Relaxed surfaces of Zr3N8Sc4Rb (R-3m)

Miller indices refer to the conventional cell with roughly a = 3.2 Å, c = 67.1 Å. A slab's termination, or an adsorbate's site, needn't be the most stable one. Unless it was free, the lattice is the bulk crystal's, which may come from another functional.

A (0001) slab (16 N, 2 Rb, 8 Sc and 6 Zr atoms), relaxed in r2SCAN:
32
Lattice="3.2385 0 0 0 5.6092 0 0 0 38.2967" pbc="T T F"
Rb 0 0.074 8.108
N 1.619 4.699 10.235
N 0 1.844 10.285
Zr 1.619 0.945 11.246
Zr 0 3.728 11.165
N 1.619 2.808 12.69
N 0 5.603 12.711
Sc 0 1.873 13.932
Sc 1.619 4.669 13.918
N 1.619 0.937 15.268
N 0 3.735 15.27
Sc 1.619 2.805 16.495
Sc 0 5.608 16.492
N 0 1.868 17.859
N 1.619 4.674 17.857
Zr 1.619 0.935 19.148
Zr 0 3.739 19.148
N 0 0.002 20.438
N 1.619 2.805 20.44
Sc 0 1.871 21.804
Sc 1.619 4.674 21.802
N 1.619 0.933 23.029
N 0 3.744 23.027
Sc 1.619 2.81 24.379
Sc 0 5.606 24.365
N 0 1.876 25.585
N 1.619 4.671 25.606
Zr 1.619 0.925 27.051
Zr 0 3.751 27.131
N 0 0.026 28.012
N 1.619 2.78 28.062
Rb 0 1.795 30.188

A (1 0 -1 10) slab (32 N, 4 Rb, 16 Sc and 12 Zr atoms), relaxed in r2SCAN with the first 32 atoms held:
64
Lattice="3.2385 0 0 0 24.2695 0 0 0 28.8805" pbc="T T F"
Sc 1.619 5.152 12.009
N 1.619 19.595 12.058
N 0 6.686 12.381
Sc 0 21.12 12.435
Zr 1.619 8.384 12.686
N 1.619 22.708 12.785
Zr 0 0 13.146
Rb 1.619 12.135 13.146
N 0 14.609 13.126
N 0 9.66 13.166
N 1.619 1.561 13.508
Zr 1.619 15.886 13.607
Sc 0 3.149 13.858
N 0 17.583 13.911
N 1.619 4.675 14.234
Sc 1.619 19.118 14.284
Sc 0 6.232 14.597
N 0 20.675 14.647
N 1.619 7.767 14.969
Sc 1.619 22.201 15.023
Zr 0 9.464 15.274
N 0 23.789 15.373
Zr 1.619 1.08 15.734
Rb 0 13.215 15.734
N 1.619 15.689 15.715
N 1.619 10.741 15.754
N 0 2.642 16.096
Zr 0 16.966 16.195
Sc 1.619 4.229 16.446
N 1.619 18.663 16.499
N 0 5.755 16.822
Sc 0 20.198 16.872
N 0 12.967 7.672
Zr 1.619 13.991 8.228
N 0 15.723 8.871
Sc 1.619 17.04 9.254
Rb 0 11.095 9.494
N 0 18.689 9.628
Sc 1.619 20.057 9.954
N 0 21.75 10.286
N 1.619 13.545 10.371
Zr 1.619 23.196 10.684
N 0 0.493 10.948
Zr 0 14.765 10.933
Sc 1.619 2.085 11.398
N 1.619 16.543 11.375
N 0 3.618 11.681
Sc 0 18.026 11.714
Sc 1.619 7.324 17.167
N 1.619 21.731 17.199
N 0 8.807 17.506
Sc 0 23.265 17.482
N 1.619 0.587 17.932
Zr 1.619 10.585 17.947
Zr 0 2.154 18.197
N 0 11.805 18.509
N 1.619 3.6 18.594
Sc 0 5.292 18.926
N 1.619 6.661 19.253
Rb 1.619 14.255 19.386
Sc 0 8.309 19.626
N 1.619 9.627 20.01
Zr 0 11.359 20.653
N 1.619 12.383 21.209
